Relaxed structures: P63/mmc MoS2(0001) on Fm-3m CsF(100)

12 cells of MoS2(0001) on 6 of CsF(100), with [11-20] along [01-3]; the film is strained by +4.2% and −2.7% in the plane and +0.3% along its normal. The learned potential PET-MAD placed the film on the substrate, for up to three pairs of terminations. DFT then relaxed up to 6 Å on each side of the interface, with the rest of the substrate held and the rest of the film rigid, and the same atoms of each slab alone.

The strained slab of P63/mmc MoS2(0001) alone (48 Mo and 96 S atoms), relaxed in r2SCAN+rVV10:
144
Lattice="4.2077 8.4155 0 -8.4155 8.4155 0 0 0 35.84" pbc="T T F"
S -1.638 2.824 7.095
S -3.392 5.63 7.095
S -0.236 5.629 7.095
S -8.301 8.435 7.095
S -5.145 8.435 7.095
S -1.989 8.435 7.095
S 1.167 8.434 7.095
S -6.898 11.24 7.095
S -3.742 11.24 7.095
S -0.587 11.24 7.095
S -5.495 14.045 7.095
S -2.34 14.045 7.095
Mo -3.255 3.77 8.641
Mo -0.099 3.77 8.641
Mo -5.008 6.575 8.641
Mo -1.852 6.575 8.641
Mo 1.304 6.575 8.641
Mo -6.761 9.38 8.641
Mo -3.605 9.38 8.641
Mo -0.45 9.38 8.641
Mo 2.706 9.38 8.641
Mo -5.359 12.185 8.641
Mo -2.203 12.185 8.641
Mo -3.956 14.99 8.641
S -1.638 2.824 10.187
S -3.391 5.629 10.187
S -0.235 5.629 10.187
S -8.3 8.434 10.187
S -5.145 8.434 10.187
S -1.989 8.434 10.187
S 1.167 8.434 10.187
S -6.898 11.239 10.187
S -3.742 11.24 10.187
S -0.586 11.239 10.187
S -5.495 14.045 10.187
S -2.339 14.045 10.187
S -3.224 3.78 13.259
S -0.068 3.78 13.259
S -4.978 6.585 13.259
S -1.822 6.585 13.259
S 1.334 6.585 13.259
S -6.731 9.39 13.259
S -3.575 9.39 13.259
S -0.419 9.39 13.259
S 2.737 9.39 13.259
S -5.328 12.195 13.259
S -2.172 12.195 13.259
S -3.926 15 13.259
Mo -1.606 2.835 14.809
Mo -3.36 5.64 14.809
Mo -0.204 5.64 14.809
Mo -8.269 8.445 14.809
Mo -5.113 8.445 14.809
Mo -1.957 8.445 14.809
Mo 1.199 8.445 14.809
Mo -6.866 11.25 14.809
Mo -3.71 11.25 14.809
Mo -0.555 11.25 14.809
Mo -5.464 14.055 14.809
Mo -2.308 14.055 14.809
S -3.226 3.78 16.36
S -0.07 3.78 16.36
S -4.979 6.585 16.36
S -1.823 6.585 16.36
S 1.333 6.585 16.36
S -6.732 9.39 16.36
S -3.576 9.39 16.36
S -0.421 9.39 16.36
S 2.735 9.39 16.36
S -5.33 12.195 16.36
S -2.174 12.195 16.36
S -3.927 15 16.36
S -1.605 2.837 19.48
S -3.359 5.642 19.48
S -0.203 5.642 19.48
S -8.268 8.447 19.48
S -5.112 8.447 19.48
S -1.956 8.447 19.48
S 1.2 8.447 19.48
S -6.865 11.252 19.48
S -3.709 11.252 19.48
S -0.554 11.252 19.48
S -5.463 14.057 19.48
S -2.307 14.057 19.48
Mo -3.223 3.782 21.029
Mo -0.067 3.782 21.029
Mo -4.976 6.587 21.029
Mo -1.82 6.587 21.029
Mo 1.336 6.587 21.029
Mo -6.729 9.393 21.029
Mo -3.573 9.393 21.029
Mo -0.418 9.393 21.029
Mo 2.738 9.393 21.029
Mo -5.327 12.198 21.029
Mo -2.171 12.198 21.029
Mo -3.924 15.003 21.029
S -1.604 2.837 22.579
S -3.357 5.642 22.579
S -0.202 5.642 22.579
S -8.266 8.447 22.579
S -5.111 8.447 22.579
S -1.955 8.447 22.579
S 1.201 8.447 22.579
S -6.864 11.252 22.579
S -3.708 11.252 22.579
S -0.552 11.252 22.579
S -5.461 14.057 22.579
S -2.305 14.057 22.579
S -3.202 3.794 25.627
S -0.046 3.794 25.627
S -4.955 6.599 25.627
S -1.799 6.599 25.627
S 1.357 6.599 25.627
S -6.708 9.404 25.627
S -3.552 9.404 25.627
S -0.397 9.404 25.627
S 2.759 9.404 25.627
S -5.306 12.209 25.627
S -2.15 12.209 25.627
S -3.903 15.014 25.627
Mo -1.585 2.847 27.177
Mo -3.338 5.652 27.177
Mo -0.182 5.652 27.177
Mo -8.247 8.457 27.177
Mo -5.091 8.457 27.177
Mo -1.935 8.457 27.177
Mo 1.22 8.457 27.177
Mo -6.844 11.262 27.177
Mo -3.689 11.262 27.177
Mo -0.533 11.262 27.177
Mo -5.442 14.068 27.177
Mo -2.286 14.068 27.177
S -3.203 3.792 28.727
S -0.047 3.792 28.727
S -4.956 6.598 28.727
S -1.801 6.598 28.727
S 1.355 6.598 28.727
S -6.71 9.403 28.727
S -3.554 9.403 28.727
S -0.398 9.403 28.727
S 2.758 9.403 28.727
S -5.307 12.208 28.727
S -2.151 12.208 28.727
S -3.904 15.013 28.727
